Relaxed point defects in Ba2In5P5 (Pnma)

Each is one defect in a periodic cell, named by the atoms that it adds and removes. Nearby atoms may have rearranged, and its site needn't be the most stable one. Unless it was free, the lattice is the bulk crystal's, which may come from another functional.

One interstitial P atom (Ba24In60P61, charge -2, atomic moments summing to 0.5 μB), loosely relaxed in r2SCAN+rVV10:
145
Lattice="0 -12.5109 0 -17.3158 0 0 0 0 -17.5192" pbc="T T T"
P -15.345 -1.034 -17.353
P -15.361 -9.364 -17.345
P -15.349 -5.202 -17.344
In -5.825 -5.126 -17.076
P -7.536 -3.224 -17.097
In -5.729 -9.395 -17.017
In -5.975 -1.265 -16.582
In -2.995 -9.397 -16.488
In -3.051 -5.219 -16.497
In -3.158 -1.091 -16.466
P -7.216 -11.439 -16.391
P -7.17 -7.298 -16.434
Ba -9.681 -0.991 -15.524
Ba -16.996 -11.464 -15.411
P -12.165 -11.41 -15.389
Ba -16.979 -7.289 -15.403
P -12.106 -7.261 -15.361
Ba -17.014 -3.115 -15.417
P -12.14 -3.127 -15.373
In -13.712 -9.328 -15.339
In -13.706 -5.203 -15.34
In -13.713 -1.026 -15.342
Ba -9.376 -9.329 -15.249
Ba -9.153 -5.042 -15.136
In -5.525 -3.845 -14.371
P -1.792 -9.379 -14.188
In -5.9 -7.377 -14.151
P -1.778 -5.231 -14.208
P -7.208 -2.038 -14.217
P -1.816 -1.016 -14.194
In -5.926 -11.322 -14.123
In -3.223 -11.451 -13.598
In -3.199 -7.299 -13.604
In -3.09 -3.099 -13.465
P -15.438 -9.358 -13.395
P -15.439 -5.194 -13.401
P -15.443 -1.029 -13.402
P -6.77 -9.343 -12.769
In -11.886 -11.437 -12.731
In -11.88 -7.243 -12.718
P -6.684 -5.395 -12.718
In -11.858 -3.085 -12.719
P -6.679 -0.721 -12.588
P -10.446 -0.987 -12.175
In -14.57 -11.451 -12.106
P -10.493 -9.341 -12.142
In -14.564 -7.276 -12.092
P -10.456 -5.177 -12.124
In -14.553 -3.114 -12.108
Ba -0.679 -9.376 -11.062
Ba -8.199 -3.055 -11.051
Ba -0.676 -5.213 -11.045
Ba -0.694 -1.034 -11.027
P -3.323 -11.45 -10.918
In -4.96 -9.385 -10.917
P -3.317 -7.334 -10.922
In -4.916 -5.282 -10.881
P -3.31 -3.182 -10.852
In -4.844 -1.068 -10.87
Ba -8.356 -11.377 -10.789
Ba -8.31 -7.286 -10.834
In -11.619 -1.015 -9.86
P -15.836 -11.455 -9.807
In -11.649 -9.358 -9.827
P -15.833 -7.288 -9.796
In -11.619 -5.183 -9.822
P -15.825 -3.116 -9.811
In -14.351 -5.201 -9.256
In -14.346 -1.025 -9.27
In -14.366 -9.373 -9.247
P -6.587 -9.368 -8.904
P -6.6 -5.186 -8.941
P -6.572 -1.037 -8.936
P -10.682 -11.445 -8.571
P -10.669 -7.284 -8.573
P -10.633 -3.094 -8.614
In -2.903 -11.456 -8.256
In -2.898 -7.298 -8.256
In -2.856 -3.144 -8.23
In -5.634 -11.477 -7.671
P -1.426 -9.379 -7.697
In -5.634 -7.265 -7.685
P -1.384 -5.231 -7.713
In -5.595 -3.111 -7.713
P -1.408 -1.028 -7.714
Ba -8.971 -5.194 -6.674
Ba -8.955 -1.033 -6.667
In -12.316 -11.455 -6.576
P -13.899 -9.369 -6.587
Ba -8.978 -9.373 -6.622
In -12.306 -7.284 -6.573
P -13.892 -5.196 -6.6
In -12.302 -3.109 -6.626
P -13.905 -1.032 -6.611
Ba -16.598 -11.464 -6.486
Ba -16.581 -7.3 -6.475
Ba -16.596 -3.123 -6.485
P -6.803 -3.126 -5.466
In -2.753 -1.037 -5.455
P -6.843 -11.465 -5.38
In -2.742 -9.383 -5.424
P -6.848 -7.285 -5.397
In -2.724 -5.218 -5.449
In -5.44 -9.373 -4.822
In -5.408 -5.209 -4.847
In -5.42 -1.041 -4.773
P -10.551 -11.456 -4.679
P -10.544 -7.284 -4.667
P -10.585 -3.122 -4.701
P -1.913 -11.467 -4.112
P -1.884 -7.303 -4.122
P -1.907 -3.124 -4.129
In -14.133 -1.043 -3.953
In -14.093 -9.374 -3.925
In -14.107 -5.204 -3.942
P -15.533 -11.458 -3.38
In -11.387 -9.372 -3.36
P -15.523 -7.295 -3.37
In -11.419 -5.215 -3.358
P -15.534 -3.128 -3.367
In -11.447 -1.024 -3.415
Ba -8.049 -3.116 -2.532
Ba -7.858 -11.502 -2.169
In -3.697 -11.512 -2.199
P -5.237 -9.379 -2.171
Ba -7.901 -7.271 -2.221
In -3.65 -7.291 -2.207
P -5.221 -5.229 -2.227
In -3.694 -3.113 -2.209
P -5.281 -1.056 -2.166
Ba -0.401 -9.394 -2.124
Ba -0.391 -5.208 -2.13
Ba -0.401 -1.046 -2.134
P -10.217 -1.017 -1.153
In -14.388 -11.448 -1.062
P -10.133 -9.369 -1.058
In -14.358 -7.287 -1.06
P -10.157 -5.219 -1.079
In -14.356 -3.122 -1.06
In -11.664 -11.423 -0.559
In -11.625 -7.281 -0.506
In -11.625 -3.149 -0.527
P -2.084 -11.527 -0.171
P -2.018 -7.311 -0.195
P -2.06 -3.123 -0.193

Ba in place of one In atom (Ba25In59P60, charge +1), relaxed in r2SCAN+rVV10:
144
Lattice="0 -12.5109 0 -17.3158 0 0 0 0 -17.5192" pbc="T T T"
In -10.221 -11.471 -17.333
P -15.335 -9.344 -17.312
P -15.298 -5.213 -17.325
P -15.338 -1.092 -17.309
In -5.798 -9.393 -17.062
In -5.796 -1.042 -17.062
In -5.712 -5.218 -17.049
P -7.403 -11.475 -16.508
In -3.035 -9.407 -16.503
P -7.218 -7.285 -16.492
In -2.993 -5.222 -16.488
P -7.215 -3.151 -16.488
In -3.034 -1.033 -16.503
Ba -16.96 -11.474 -15.453
P -12.027 -11.474 -15.389
In -13.684 -9.325 -15.367
Ba -16.981 -7.3 -15.415
Ba -16.992 -3.136 -15.413
In -13.686 -1.112 -15.367
P -12.054 -7.292 -15.312
In -13.668 -5.216 -15.315
Ba -9.403 -5.211 -15.274
P -12.054 -3.141 -15.314
Ba -9.278 -9.213 -14.936
Ba -9.272 -1.216 -14.93
In -5.962 -11.475 -14.208
P -1.857 -9.402 -14.201
In -5.915 -7.28 -14.212
P -1.831 -5.217 -14.175
In -5.915 -3.157 -14.208
P -1.857 -1.032 -14.2
In -3.249 -11.472 -13.601
In -3.233 -7.302 -13.607
In -3.233 -3.135 -13.605
P -15.427 -9.394 -13.423
P -15.441 -5.218 -13.407
P -15.426 -1.043 -13.423
P -6.763 -9.378 -12.882
P -6.796 -5.22 -12.887
P -6.762 -1.062 -12.878
In -11.889 -11.471 -12.7
In -11.919 -7.289 -12.644
In -11.917 -3.142 -12.646
In -14.585 -11.474 -12.115
P -10.515 -9.383 -12.05
In -14.614 -7.305 -12.095
P -10.477 -5.216 -12.11
In -14.612 -3.131 -12.094
P -10.514 -1.049 -12.048
Ba -0.73 -9.382 -11.058
Ba -0.73 -1.045 -11.057
P -3.44 -11.474 -10.959
In -5.013 -9.381 -10.956
P -3.432 -7.301 -10.955
In -5.03 -5.22 -10.971
Ba -0.73 -5.215 -11.044
P -3.433 -3.138 -10.953
In -5.012 -1.057 -10.953
Ba -8.325 -11.475 -10.868
Ba -8.325 -7.294 -10.862
Ba -8.326 -3.144 -10.86
P -15.86 -11.47 -9.83
In -11.666 -9.384 -9.753
P -15.873 -7.299 -9.798
In -11.648 -5.215 -9.794
P -15.871 -3.132 -9.798
In -11.667 -1.048 -9.752
In -14.396 -9.382 -9.256
In -14.397 -1.049 -9.256
In -14.379 -5.216 -9.246
P -6.663 -9.385 -8.97
P -6.666 -5.218 -8.96
P -6.663 -1.054 -8.968
P -10.666 -11.471 -8.558
P -10.667 -7.294 -8.554
P -10.667 -3.138 -8.553
In -2.937 -11.474 -8.285
In -2.955 -7.299 -8.283
In -2.956 -3.139 -8.281
In -5.664 -11.475 -7.773
P -1.472 -9.381 -7.741
In -5.683 -7.3 -7.734
P -1.469 -5.219 -7.73
In -5.684 -3.139 -7.732
P -1.473 -1.057 -7.742
In -12.316 -11.469 -6.573
P -13.886 -9.376 -6.596
Ba -9.01 -9.381 -6.645
In -12.313 -7.29 -6.557
P -13.906 -5.215 -6.576
Ba -9.015 -5.215 -6.627
In -12.313 -3.141 -6.558
P -13.886 -1.055 -6.596
Ba -9.011 -1.049 -6.643
Ba -16.614 -11.475 -6.535
Ba -16.611 -7.307 -6.471
Ba -16.61 -3.133 -6.474
P -6.82 -11.474 -5.48
In -2.726 -9.386 -5.436
P -6.854 -7.298 -5.427
In -2.731 -5.215 -5.431
P -6.856 -3.137 -5.424
In -2.725 -1.043 -5.436
In -5.423 -9.375 -4.879
In -5.428 -5.218 -4.862
In -5.423 -1.062 -4.879
P -10.568 -11.467 -4.651
P -10.564 -7.309 -4.623
P -10.566 -3.121 -4.623
P -1.919 -11.469 -4.113
P -1.891 -7.305 -4.118
P -1.892 -3.126 -4.115
In -14.193 -9.409 -3.983
In -14.193 -1.02 -3.984
In -14.089 -5.215 -3.915
P -15.601 -11.471 -3.48
In -11.461 -9.382 -3.375
P -15.504 -7.287 -3.351
P -15.504 -3.145 -3.354
In -11.459 -1.046 -3.377
In -11.408 -5.216 -3.308
Ba -7.881 -11.476 -2.515
Ba -7.918 -7.278 -2.306
Ba -7.914 -3.162 -2.297
In -3.685 -11.471 -2.227
P -5.28 -9.386 -2.206
In -3.665 -7.308 -2.216
P -5.245 -5.216 -2.198
In -3.667 -3.125 -2.215
P -5.28 -1.047 -2.206
Ba -0.305 -9.411 -2.111
Ba -0.357 -5.216 -2.116
Ba -0.305 -1.022 -2.114
Ba -13.447 -11.474 -1.097
P -10.118 -9.333 -1.116
P -10.111 -1.094 -1.125
In -14.371 -7.311 -1.02
P -10.116 -5.214 -1.035
In -14.369 -3.118 -1.022
In -11.629 -7.27 -0.458
In -11.627 -3.156 -0.464
P -2.065 -11.474 -0.212
P -2.052 -7.323 -0.199
P -2.054 -3.118 -0.197

Ba in place of one In atom (Ba25In59P60, charge -1), loosely relaxed in r2SCAN+rVV10:
144
Lattice="0 -12.5109 0 -17.3158 0 0 0 0 -17.5192" pbc="T T T"
P -15.306 -9.39 -17.322
P -15.303 -5.211 -17.297
P -15.305 -1.034 -17.324
In -5.7 -9.372 -17.031
In -5.713 -5.212 -17.05
In -5.7 -1.053 -17.031
P -7.172 -11.468 -16.46
In -2.968 -9.384 -16.49
P -7.2 -7.295 -16.501
In -2.977 -5.215 -16.492
P -7.2 -3.132 -16.5
In -2.968 -1.047 -16.491
Ba -16.967 -11.47 -15.394
Ba -16.963 -7.302 -15.392
Ba -16.963 -3.126 -15.393
P -12.076 -11.47 -15.332
In -13.665 -9.388 -15.315
P -12.075 -7.3 -15.327
In -13.66 -5.216 -15.298
P -12.076 -3.132 -15.326
In -13.664 -1.043 -15.316
Ba -9.381 -9.378 -15.236
Ba -9.389 -5.211 -15.234
Ba -9.381 -1.04 -15.234
In -5.904 -11.469 -14.188
P -1.811 -9.377 -14.175
In -5.92 -7.283 -14.212
P -1.808 -5.211 -14.182
In -5.921 -3.142 -14.211
P -1.812 -1.047 -14.176
In -3.215 -11.468 -13.608
In -3.229 -7.292 -13.62
In -3.23 -3.133 -13.62
P -15.428 -9.392 -13.403
P -15.431 -5.217 -13.404
P -15.427 -1.042 -13.405
P -6.759 -9.366 -12.912
P -6.789 -5.214 -12.894
P -6.759 -1.063 -12.91
In -11.895 -11.469 -12.669
In -11.901 -7.308 -12.66
In -11.901 -3.122 -12.659
In -14.583 -11.473 -12.075
P -10.486 -9.385 -12.111
In -14.591 -7.302 -12.086
P -10.493 -5.214 -12.101
In -14.591 -3.133 -12.087
P -10.489 -1.044 -12.112
Ba -0.699 -5.209 -11.053
Ba -8.263 -11.469 -10.96
P -3.418 -11.469 -10.965
In -5.005 -9.375 -10.988
Ba -0.701 -9.379 -11.04
P -3.427 -7.292 -10.969
In -5.028 -5.214 -10.974
P -3.428 -3.136 -10.969
In -5.004 -1.052 -10.987
Ba -0.702 -1.041 -11.041
Ba -8.342 -7.31 -10.886
Ba -8.343 -3.119 -10.886
P -15.855 -11.467 -9.799
P -15.866 -7.297 -9.823
In -11.667 -5.212 -9.781
P -15.867 -3.126 -9.824
In -11.591 -9.461 -9.744
In -11.592 -0.967 -9.744
In -14.361 -9.374 -9.214
In -14.402 -5.211 -9.228
In -14.361 -1.051 -9.215
P -6.639 -9.382 -8.989
P -6.677 -5.213 -8.972
P -6.639 -1.045 -8.987
P -10.367 -11.47 -8.647
P -10.694 -7.308 -8.543
P -10.692 -3.118 -8.544
In -2.945 -11.467 -8.301
In -2.984 -7.308 -8.312
In -2.986 -3.118 -8.312
In -5.657 -11.469 -7.754
P -1.539 -5.213 -7.78
P -1.479 -9.371 -7.75
In -5.696 -7.297 -7.738
In -5.698 -3.131 -7.736
P -1.481 -1.055 -7.749
Ba -8.935 -9.383 -6.642
P -14.28 -9.065 -6.586
In -12.388 -7.291 -6.567
P -13.923 -5.212 -6.571
Ba -9.039 -5.213 -6.63
In -12.385 -3.135 -6.566
P -14.278 -1.365 -6.588
Ba -8.936 -1.041 -6.647
Ba -16.635 -11.471 -6.506
Ba -16.732 -7.212 -6.439
Ba -16.735 -3.214 -6.433
Ba -12.427 -11.468 -6.325
In -2.754 -5.209 -5.457
P -6.767 -11.469 -5.443
In -2.729 -9.372 -5.449
P -6.835 -7.291 -5.409
P -6.837 -3.136 -5.406
In -2.73 -1.049 -5.449
In -5.409 -9.373 -4.847
In -5.429 -5.213 -4.844
In -5.409 -1.055 -4.848
P -10.582 -7.317 -4.657
P -10.581 -3.109 -4.659
P -10.027 -11.466 -4.366
P -1.883 -11.466 -4.141
P -1.879 -7.281 -4.128
P -1.88 -3.139 -4.127
In -14.057 -1.085 -3.951
In -14.057 -9.341 -3.949
In -14.09 -5.211 -3.927
P -15.46 -11.469 -3.383
In -11.3 -9.463 -3.34
P -15.478 -7.298 -3.311
In -11.403 -5.214 -3.338
P -15.479 -3.128 -3.309
In -11.299 -0.965 -3.342
Ba -7.977 -7.321 -2.3
Ba -7.979 -3.112 -2.3
Ba -7.809 -11.474 -2.174
In -3.634 -11.467 -2.216
P -5.212 -9.369 -2.185
In -3.636 -7.284 -2.21
P -5.239 -5.211 -2.191
In -3.634 -3.139 -2.208
P -5.21 -1.057 -2.185
Ba -0.318 -9.39 -2.147
Ba -0.313 -5.214 -2.108
Ba -0.318 -1.034 -2.144
In -14.325 -11.466 -1.058
P -10.126 -9.374 -0.994
In -14.324 -7.289 -1.012
P -10.119 -5.213 -1.046
In -14.323 -3.132 -1.012
P -10.124 -1.053 -0.995
In -11.6 -11.47 -0.477
In -11.599 -7.3 -0.477
In -11.599 -3.127 -0.477
P -1.996 -11.47 -0.209
P -1.993 -7.299 -0.21
P -1.99 -3.13 -0.209

Ba in place of one P atom (Ba25In60P59, charge +1), relaxed in r2SCAN+rVV10:
144
Lattice="0 -12.5109 0 -17.3158 0 0 0 0 -17.5192" pbc="T T T"
P -15.25 -5.251 -17.282
P -15.116 -9.454 -17.182
P -15.144 -1.032 -17.233
In -5.697 -9.387 -17.047
In -5.639 -5.166 -17.037
In -5.692 -1.026 -17.014
Ba -11.883 -10.66 -16.581
In -2.985 -9.405 -16.455
P -7.105 -7.246 -16.501
In -2.926 -5.204 -16.454
P -7.162 -3.121 -16.482
In -2.951 -1.038 -16.463
P -7.233 -11.455 -16.442
P -11.922 -7.389 -15.36
Ba -16.97 -7.307 -15.379
Ba -16.889 -3.133 -15.366
Ba -16.929 -11.486 -15.337
In -13.573 -5.313 -15.298
P -12.032 -3.216 -15.312
Ba -9.393 -5.212 -15.247
Ba -9.301 -1.159 -15.162
In -13.443 -0.969 -15.118
Ba -8.929 -9.172 -14.949
In -13.847 -9.406 -14.576
In -5.888 -11.497 -14.178
P -1.83 -9.406 -14.165
In -5.836 -7.246 -14.194
In -5.905 -3.135 -14.178
P -1.797 -1.051 -14.155
P -1.774 -5.201 -14.14
In -3.207 -11.487 -13.565
In -3.167 -7.3 -13.565
In -3.212 -3.128 -13.587
P -15.36 -5.254 -13.39
P -15.443 -1.077 -13.36
P -15.872 -9.311 -13.072
In -12.135 -11.517 -12.954
P -6.669 -9.369 -12.855
P -6.782 -5.216 -12.882
P -6.785 -1.056 -12.872
In -11.873 -7.349 -12.689
In -11.87 -3.153 -12.66
P -10.537 -9.504 -12.17
P -10.476 -5.258 -12.105
In -14.57 -3.15 -12.066
P -10.563 -0.99 -12.133
In -14.73 -11.461 -11.964
In -14.591 -7.299 -11.982
In -5.018 -5.206 -10.975
Ba -0.687 -5.232 -11.024
Ba -0.719 -1.056 -11.025
Ba -8.342 -11.486 -10.885
P -3.447 -11.498 -10.911
In -4.982 -9.385 -10.905
Ba -0.856 -9.383 -10.888
Ba -8.331 -7.328 -10.891
P -3.427 -7.282 -10.916
Ba -8.363 -3.127 -10.909
P -3.429 -3.132 -10.935
In -5.037 -1.066 -10.939
In -11.685 -9.47 -9.845
In -11.673 -5.234 -9.822
P -15.866 -3.141 -9.772
In -11.685 -1.005 -9.818
P -15.952 -11.49 -9.659
P -15.868 -7.292 -9.698
In -14.412 -9.412 -9.231
In -14.393 -5.211 -9.206
In -14.41 -1.042 -9.233
P -6.653 -5.216 -8.988
P -6.67 -9.392 -8.947
P -6.692 -1.059 -8.949
P -10.695 -7.35 -8.634
P -10.695 -3.12 -8.613
P -10.683 -11.483 -8.503
In -2.961 -3.141 -8.267
In -2.982 -11.492 -8.24
In -2.965 -7.28 -8.242
In -5.713 -11.487 -7.71
P -1.517 -9.385 -7.675
In -5.69 -7.299 -7.725
P -1.47 -5.214 -7.705
In -5.686 -3.133 -7.723
P -1.491 -1.058 -7.705
Ba -8.936 -5.218 -6.782
P -13.902 -9.374 -6.582
Ba -9.007 -9.382 -6.633
In -12.332 -7.271 -6.648
P -13.931 -5.214 -6.552
In -12.324 -3.169 -6.626
P -13.9 -1.076 -6.572
Ba -9.014 -1.054 -6.631
Ba -16.667 -11.478 -6.48
In -12.355 -11.48 -6.521
Ba -16.627 -3.138 -6.463
Ba -16.628 -7.308 -6.439
P -6.874 -11.475 -5.389
In -2.742 -9.386 -5.381
P -6.834 -7.293 -5.409
In -2.715 -5.205 -5.398
P -6.837 -3.132 -5.403
In -2.73 -1.041 -5.399
In -5.439 -9.39 -4.836
P -10.488 -7.148 -4.81
In -5.41 -5.208 -4.835
P -10.469 -3.277 -4.778
In -5.426 -1.042 -4.83
P -10.674 -11.49 -4.507
P -1.86 -11.468 -4.091
P -1.866 -7.301 -4.093
P -1.852 -3.116 -4.098
In -14.101 -9.341 -3.963
In -14.126 -1.095 -3.965
In -14.079 -5.225 -3.891
In -11.391 -9.014 -3.465
P -15.479 -11.467 -3.422
In -11.43 -1.502 -3.384
P -15.485 -7.298 -3.276
In -11.382 -5.223 -3.322
P -15.496 -3.154 -3.291
Ba -7.869 -11.458 -2.253
Ba -7.853 -7.243 -2.293
Ba -7.876 -3.095 -2.264
In -3.61 -11.463 -2.178
P -5.208 -9.381 -2.177
In -3.62 -7.294 -2.176
P -5.183 -5.189 -2.173
In -3.6 -3.112 -2.177
P -5.201 -1.032 -2.165
Ba -0.307 -9.384 -2.073
Ba -0.331 -5.225 -2.079
Ba -0.308 -1.046 -2.082
In -11.717 -11.531 -2.046
P -10.04 -9.305 -1.233
In -14.451 -11.507 -1.09
P -10.051 -5.157 -1.077
P -10.139 -1.003 -1.067
In -14.263 -7.344 -0.967
In -14.285 -3.153 -0.985
In -11.506 -7.231 -0.49
In -11.561 -3.109 -0.424
P -1.969 -11.468 -0.172
P -1.993 -7.314 -0.164
P -1.958 -3.115 -0.169

Ba in place of one P atom (Ba25In60P59, charge +3), loosely relaxed in r2SCAN+rVV10:
144
Lattice="0 -12.5109 0 -17.3158 0 0 0 0 -17.5192" pbc="T T T"
P -15.296 -9.384 -17.299
P -15.292 -5.214 -17.284
P -15.295 -1.04 -17.301
In -5.65 -5.211 -17.057
In -5.661 -9.383 -17.043
In -5.662 -1.039 -17.041
P -7.155 -11.467 -16.498
In -2.944 -9.386 -16.458
P -7.136 -7.295 -16.503
In -2.935 -5.214 -16.454
P -7.138 -3.128 -16.502
In -2.945 -1.041 -16.458
Ba -16.957 -11.47 -15.362
P -12.065 -11.472 -15.435
Ba -16.956 -7.302 -15.364
P -12.069 -7.307 -15.375
Ba -16.954 -3.125 -15.366
P -12.072 -3.128 -15.378
In -13.656 -9.39 -15.328
Ba -9.295 -9.374 -15.285
In -13.636 -5.218 -15.334
Ba -9.254 -5.209 -15.311
In -13.656 -1.043 -15.328
Ba -9.294 -1.043 -15.284
In -5.86 -11.466 -14.237
In -5.871 -7.262 -14.217
In -5.872 -3.163 -14.216
P -1.785 -9.382 -14.135
P -1.76 -5.212 -14.133
P -1.786 -1.041 -14.136
In -3.196 -11.467 -13.57
In -3.195 -7.292 -13.582
In -3.196 -3.133 -13.584
P -15.352 -9.365 -13.361
P -15.351 -1.071 -13.358
P -15.256 -5.221 -13.318
In -11.86 -11.469 -12.92
P -6.74 -9.359 -12.937
In -11.725 -7.237 -12.876
P -6.778 -5.214 -12.892
In -11.727 -3.194 -12.881
P -6.737 -1.068 -12.937
In -14.533 -11.472 -12.077
P -10.435 -5.213 -12.077
P -10.503 -9.443 -12.015
In -14.575 -7.317 -12.006
In -14.585 -3.124 -12.004
P -10.511 -0.991 -12.017
Ba -8.071 -11.469 -11.083
In -5.015 -9.364 -10.954
Ba -0.778 -9.382 -11.002
In -5.042 -5.213 -10.955
Ba -0.843 -5.216 -10.975
In -5.015 -1.066 -10.951
Ba -0.782 -1.039 -11.006
P -3.453 -11.469 -10.927
Ba -8.288 -7.324 -10.876
P -3.449 -7.296 -10.925
Ba -8.29 -3.102 -10.875
P -3.447 -3.133 -10.929
In -12.283 -8.389 -10.318
In -12.302 -2.05 -10.329
P -15.821 -11.468 -9.791
P -15.95 -7.256 -9.766
P -15.963 -3.172 -9.76
Ba -11.622 -11.484 -9.671
In -11.647 -5.209 -9.746
In -14.426 -5.211 -9.176
P -6.697 -9.41 -8.954
In -14.591 -9.339 -9.033
P -6.681 -5.212 -8.95
In -14.601 -1.093 -9.029
P -6.699 -1.015 -8.952
P -10.729 -7.355 -8.575
P -10.729 -3.057 -8.579
In -2.937 -11.466 -8.251
In -2.968 -7.308 -8.243
In -2.967 -3.118 -8.247
In -5.661 -11.468 -7.712
P -1.453 -9.38 -7.718
In -5.702 -7.309 -7.723
P -1.499 -5.213 -7.704
In -5.701 -3.118 -7.72
P -1.456 -1.044 -7.718
Ba -9.017 -5.211 -6.644
In -12.051 -11.462 -6.465
P -13.882 -9.423 -6.518
Ba -8.991 -9.393 -6.524
In -12.353 -7.311 -6.531
P -13.918 -5.208 -6.55
In -12.35 -3.108 -6.536
P -13.881 -0.996 -6.52
Ba -8.987 -1.028 -6.519
Ba -16.632 -11.469 -6.355
Ba -16.642 -7.28 -6.391
Ba -16.659 -3.148 -6.374
P -6.805 -11.466 -5.403
In -2.719 -9.375 -5.419
P -6.845 -7.299 -5.404
In -2.736 -5.207 -5.406
P -6.846 -3.125 -5.402
In -2.722 -1.038 -5.42
In -5.402 -9.374 -4.832
In -5.424 -5.212 -4.842
In -5.405 -1.051 -4.83
P -10.549 -7.293 -4.664
P -10.549 -3.124 -4.665
P -10.416 -11.462 -4.425
P -1.869 -11.463 -4.115
P -1.861 -7.291 -4.112
P -1.864 -3.123 -4.111
In -14.08 -9.383 -3.864
In -14.074 -5.211 -3.88
In -14.08 -1.043 -3.865
In -11.372 -5.209 -3.353
P -15.482 -11.469 -3.301
In -11.375 -9.356 -3.298
P -15.479 -7.291 -3.299
P -15.481 -3.134 -3.297
In -11.375 -1.062 -3.301
Ba -7.869 -11.469 -2.252
Ba -7.869 -7.298 -2.268
Ba -7.868 -3.131 -2.266
In -3.611 -11.464 -2.182
P -5.19 -9.377 -2.179
In -3.605 -7.296 -2.18
P -5.187 -5.209 -2.185
In -3.607 -3.122 -2.18
P -5.19 -1.041 -2.177
Ba -0.336 -9.381 -2.103
Ba -0.34 -5.212 -2.098
Ba -0.339 -1.037 -2.101
P -10.077 -5.213 -1.062
In -14.311 -11.466 -1.005
P -10.068 -9.358 -1.009
In -14.323 -7.295 -0.996
In -14.322 -3.129 -0.994
P -10.069 -1.066 -1.011
In -11.552 -11.467 -0.592
In -11.562 -7.291 -0.552
In -11.561 -3.135 -0.554
P -1.971 -11.467 -0.171
P -1.968 -7.3 -0.168
P -1.968 -3.125 -0.169

Ba in place of one P atom (Ba25In60P59, charge -1), relaxed in r2SCAN+rVV10:
144
Lattice="0 -12.5109 0 -17.3158 0 0 0 0 -17.5192" pbc="T T T"
P -15.315 -9.398 -17.301
P -15.272 -5.25 -17.286
P -15.351 -1.072 -17.322
In -5.765 -9.396 -17.014
In -5.696 -5.195 -17.011
In -5.766 -1.02 -16.99
Ba -11.425 -10.971 -16.575
In -3.027 -9.405 -16.461
P -7.178 -7.271 -16.461
In -2.97 -5.209 -16.457
P -7.204 -3.141 -16.46
In -3.008 -1.032 -16.469
P -7.323 -11.451 -16.409
Ba -16.944 -7.329 -15.364
Ba -16.875 -3.116 -15.363
Ba -16.927 -11.492 -15.343
P -12.006 -7.509 -15.33
In -13.581 -5.349 -15.295
Ba -9.51 -5.237 -15.273
P -12.113 -3.22 -15.303
In -13.504 -0.83 -15.258
In -13.822 -9.657 -14.956
Ba -9.327 -1.198 -14.957
Ba -9.038 -9.203 -14.716
In -5.902 -11.49 -14.179
P -1.831 -9.403 -14.179
In -5.853 -7.252 -14.187
P -1.78 -5.202 -14.159
In -5.907 -3.145 -14.176
P -1.816 -1.048 -14.178
In -3.213 -11.481 -13.573
In -3.172 -7.299 -13.577
In -3.208 -3.129 -13.593
P -15.378 -5.25 -13.39
P -15.419 -1.034 -13.354
In -11.639 -11.445 -13.189
P -15.673 -9.371 -13.168
P -6.75 -5.218 -12.852
P -6.632 -9.371 -12.812
P -6.745 -1.056 -12.845
In -11.863 -7.355 -12.653
In -11.86 -3.141 -12.66
In -14.339 -11.464 -12.078
In -14.577 -7.33 -12.055
P -10.451 -5.246 -12.11
In -14.563 -3.124 -12.115
P -10.474 -1.081 -12.005
P -10.435 -9.359 -11.941
Ba -0.652 -5.219 -11.051
Ba -0.613 -1.032 -11.091
Ba -0.722 -9.391 -10.984
In -4.972 -5.205 -10.957
P -3.398 -11.493 -10.911
In -4.941 -9.387 -10.879
P -3.381 -7.289 -10.917
Ba -8.31 -3.144 -10.868
P -3.387 -3.122 -10.932
In -4.997 -1.056 -10.922
Ba -8.341 -11.486 -10.848
Ba -8.277 -7.288 -10.83
P -15.851 -11.476 -9.76
In -11.662 -9.42 -9.751
In -11.634 -5.22 -9.82
P -15.843 -3.135 -9.787
In -11.661 -1.012 -9.78
P -15.849 -7.286 -9.735
In -14.391 -9.397 -9.255
In -14.365 -5.208 -9.253
In -14.385 -1.036 -9.257
P -6.632 -9.39 -8.919
P -6.588 -5.207 -8.942
P -6.653 -1.051 -8.927
P -10.662 -7.296 -8.566
P -10.671 -3.129 -8.567
P -10.675 -11.476 -8.467
In -2.943 -11.486 -8.252
In -2.929 -7.287 -8.261
In -2.929 -3.126 -8.276
In -5.675 -11.483 -7.689
P -1.485 -9.385 -7.687
In -5.648 -7.303 -7.691
P -1.46 -5.209 -7.7
In -5.648 -3.117 -7.685
P -1.463 -1.049 -7.701
Ba -8.917 -5.197 -6.754
P -13.897 -9.353 -6.59
Ba -9.013 -9.366 -6.615
In -12.335 -7.229 -6.636
P -13.952 -5.199 -6.571
In -12.32 -3.173 -6.609
P -13.901 -1.078 -6.576
Ba -9.021 -1.05 -6.609
Ba -16.604 -11.471 -6.542
In -12.364 -11.477 -6.518
Ba -16.615 -7.304 -6.469
Ba -16.616 -3.132 -6.476
P -6.879 -11.468 -5.388
In -2.749 -9.383 -5.399
P -6.84 -7.293 -5.397
In -2.739 -5.203 -5.41
P -6.845 -3.119 -5.384
In -2.74 -1.036 -5.409
In -5.445 -9.387 -4.818
P -10.505 -7.104 -4.797
In -5.431 -5.203 -4.813
In -5.437 -1.035 -4.809
P -10.493 -3.274 -4.738
P -10.703 -11.483 -4.512
P -1.904 -11.464 -4.091
P -1.906 -7.293 -4.094
P -1.899 -3.122 -4.095
In -14.154 -9.345 -3.978
In -14.158 -1.086 -3.963
In -14.119 -5.217 -3.914
In -11.44 -8.982 -3.511
P -15.511 -11.466 -3.424
In -11.459 -1.48 -3.361
P -15.53 -7.285 -3.316
In -11.437 -5.214 -3.283
P -15.535 -3.156 -3.322
Ba -7.93 -11.462 -2.265
Ba -7.905 -7.241 -2.281
In -3.658 -11.462 -2.173
P -5.256 -9.379 -2.163
In -3.659 -7.294 -2.168
P -5.228 -5.192 -2.159
Ba -7.948 -3.103 -2.23
In -3.647 -3.112 -2.166
P -5.255 -1.033 -2.151
In -11.853 -11.473 -2.102
Ba -0.357 -9.383 -2.097
Ba -0.358 -5.221 -2.065
Ba -0.356 -1.046 -2.104
P -10.103 -9.301 -1.325
P -10.184 -1 -1.078
In -14.499 -11.497 -1.012
In -14.314 -7.334 -0.999
P -10.128 -5.18 -1.043
In -14.33 -3.142 -0.993
In -11.565 -7.307 -0.449
In -11.603 -3.09 -0.379
P -2.019 -11.468 -0.175
P -2.03 -7.315 -0.162
P -2.01 -3.115 -0.163
